Relaxed structures: P63/mmc Ti(10-10) on R-3m CuGaO2(01-12)

4 cells of Ti(10-10) on 3 of CuGaO2(01-12), with [1-210] along [01-1-1]; the film is strained by +2.0% and −4.3% in the plane and +0.5% along its normal. The learned potential PET-MAD placed the film on the substrate, for up to three pairs of terminations. DFT then relaxed up to 6 Å on each side of the interface, with the rest of the substrate held and the rest of the film rigid, and the same atoms of each slab alone.

The interface (Cu27Ga27O54Ti40), relaxed in r2SCAN+rVV10:
148
Lattice="0 5.9763 0 -8.8799 0 0 0 0 48" pbc="T T F"
O -5.921 1.851 7.277
O -2.961 1.851 7.277
O -0.001 1.851 7.277
Cu -8.879 0.082 7.847
Cu -5.919 0.082 7.847
Cu -2.959 0.082 7.847
Ga -7.401 2.864 7.864
Ga -4.441 2.864 7.864
Ga -1.481 2.864 7.864
O -5.919 4.229 8.232
O -2.959 4.229 8.232
O 0.001 4.229 8.232
O -7.399 2.615 9.781
O -4.439 2.615 9.781
O -1.479 2.615 9.781
Ga -5.92 3.848 10.216
Ga -2.96 3.848 10.216
Ga 0 3.848 10.216
Cu -7.397 0.838 10.282
Cu -4.437 0.838 10.282
Cu -1.477 0.838 10.282
O -7.399 5.037 10.755
O -4.439 5.037 10.755
O -1.479 5.037 10.755
O -5.92 3.352 12.154
O -2.96 3.352 12.154
O 0 3.352 12.154
Cu -5.92 1.578 12.684
Cu -2.96 1.578 12.684
Cu 0 1.578 12.684
Ga -7.4 4.566 12.684
Ga -4.44 4.566 12.684
Ga -1.48 4.566 12.684
O -5.92 5.78 13.213
O -2.96 5.78 13.213
O 0 5.78 13.213
O -7.4 4.085 14.611
O -4.44 4.085 14.611
O -1.48 4.085 14.611
Cu -7.4 2.311 15.14
Cu -4.44 2.311 15.14
Cu -1.48 2.311 15.14
Ga -5.92 5.299 15.14
Ga -2.96 5.299 15.14
Ga 0 5.299 15.14
O -7.4 0.537 15.669
O -4.44 0.537 15.669
O -1.48 0.537 15.669
O -5.92 4.818 17.067
O -2.96 4.818 17.067
O 0 4.818 17.067
Ga -7.4 0.056 17.596
Ga -4.44 0.056 17.596
Ga -1.48 0.056 17.596
Cu -5.92 3.044 17.596
Cu -2.96 3.044 17.596
Cu 0 3.044 17.596
O -5.92 1.27 18.126
O -2.96 1.27 18.126
O 0 1.27 18.126
O -7.4 5.551 19.523
O -4.44 5.551 19.523
O -1.48 5.551 19.523
Ga -5.92 0.789 20.053
Ga -2.96 0.789 20.053
Ga 0 0.789 20.053
Cu -7.4 3.777 20.053
Cu -4.44 3.777 20.053
Cu -1.48 3.777 20.053
O -7.4 2.003 20.582
O -4.44 2.003 20.582
O -1.48 2.003 20.582
O -5.92 0.308 21.98
O -2.96 0.308 21.98
O 0 0.308 21.98
Ga -7.4 1.522 22.509
Ga -4.44 1.522 22.509
Ga -1.48 1.522 22.509
Cu -5.92 4.51 22.509
Cu -2.96 4.51 22.509
Cu 0 4.51 22.509
O -5.906 2.733 23.005
O -2.961 2.74 23.037
O -0.016 2.734 22.991
O -7.405 1.064 24.414
O -4.448 1.087 24.468
O -1.474 1.055 24.458
Ga -8.832 2.381 24.92
Cu -1.451 5.236 24.916
Cu -7.408 5.256 24.855
Ga -5.976 2.32 24.963
Ga -2.956 2.295 24.966
Cu -4.485 5.289 24.95
O -7.386 3.527 25.354
O -4.478 3.527 25.468
O -1.475 3.465 25.479
O -8.753 1.729 26.808
O -5.881 1.718 26.889
O -3.021 2.003 26.935
Cu -0.301 0.022 27.224
Ga -4.58 3.161 27.395
Ga -1.361 2.727 27.498
Cu -4.981 5.968 27.582
O -0.479 4.344 27.793
Ga -7.282 1.768 28.156
Cu -2.807 0.862 28.611
O -2.654 4.321 29.649
Ti -0.408 4.254 29.608
O -7.071 4.393 29.609
Ti -4.878 4.446 29.708
Ti -4.92 1.344 29.934
Ti -0.475 1.368 29.964
Ti -2.671 2.77 30.702
Ti -7.081 2.871 30.77
Ti -7.099 5.874 30.784
Ti -2.627 5.746 30.903
Ti -4.859 2.858 32.443
Ti -0.452 2.862 32.381
Ti -4.884 5.807 32.429
Ti -0.402 5.784 32.456
Ti -2.634 1.323 33.293
Ti -7.098 1.361 33.287
Ti -7.092 4.324 33.323
Ti -2.651 4.323 33.335
Ti -4.871 1.344 35.029
Ti -0.431 1.344 35.029
Ti -4.871 4.332 35.029
Ti -0.431 4.332 35.029
Ti -7.09 2.843 35.848
Ti -2.65 2.843 35.848
Ti -7.09 5.831 35.848
Ti -2.65 5.831 35.848
Ti -4.877 2.82 37.572
Ti -0.436 2.82 37.572
Ti -4.877 5.808 37.572
Ti -0.436 5.808 37.572
Ti -7.099 1.337 38.349
Ti -2.659 1.337 38.349
Ti -7.099 4.325 38.349
Ti -2.659 4.325 38.349
Ti -4.876 1.309 40.002
Ti -0.436 1.309 40.002
Ti -4.876 4.297 40.002
Ti -0.436 4.297 40.002
Ti -7.098 2.814 40.786
Ti -2.658 2.814 40.786
Ti -7.098 5.802 40.786
Ti -2.658 5.802 40.786

The strained slab of P63/mmc Ti(10-10) alone (Ti40), relaxed in r2SCAN+rVV10:
40
Lattice="0 5.9763 0 -8.8799 0 0 0 0 24" pbc="T T F"
Ti -0.438 1.806 6.489
Ti -4.877 4.794 6.49
Ti -4.878 1.416 6.584
Ti -0.437 4.405 6.585
Ti -7.177 0.136 7.347
Ti -2.577 0.137 7.347
Ti -7.017 3.124 7.347
Ti -2.737 3.124 7.347
Ti -0.438 2.968 9.028
Ti -4.878 5.957 9.028
Ti -0.438 0.034 9.084
Ti -4.878 3.022 9.084
Ti -7.077 1.517 9.864
Ti -2.677 1.518 9.864
Ti -7.117 4.505 9.864
Ti -2.638 4.506 9.864
Ti -4.877 1.508 11.59
Ti -0.437 1.508 11.59
Ti -4.877 4.496 11.59
Ti -0.437 4.496 11.59
Ti -7.096 0.018 12.409
Ti -2.656 0.018 12.409
Ti -7.096 3.006 12.409
Ti -2.656 3.006 12.409
Ti -4.882 2.984 14.134
Ti -0.442 2.984 14.134
Ti -4.882 5.972 14.134
Ti -0.442 5.972 14.134
Ti -7.105 1.5 14.911
Ti -2.665 1.5 14.911
Ti -7.105 4.488 14.911
Ti -2.665 4.488 14.911
Ti -4.881 1.473 16.564
Ti -0.441 1.473 16.564
Ti -4.881 4.461 16.564
Ti -0.441 4.461 16.564
Ti -7.103 2.977 17.347
Ti -2.663 2.977 17.347
Ti -7.103 5.965 17.347
Ti -2.663 5.965 17.347
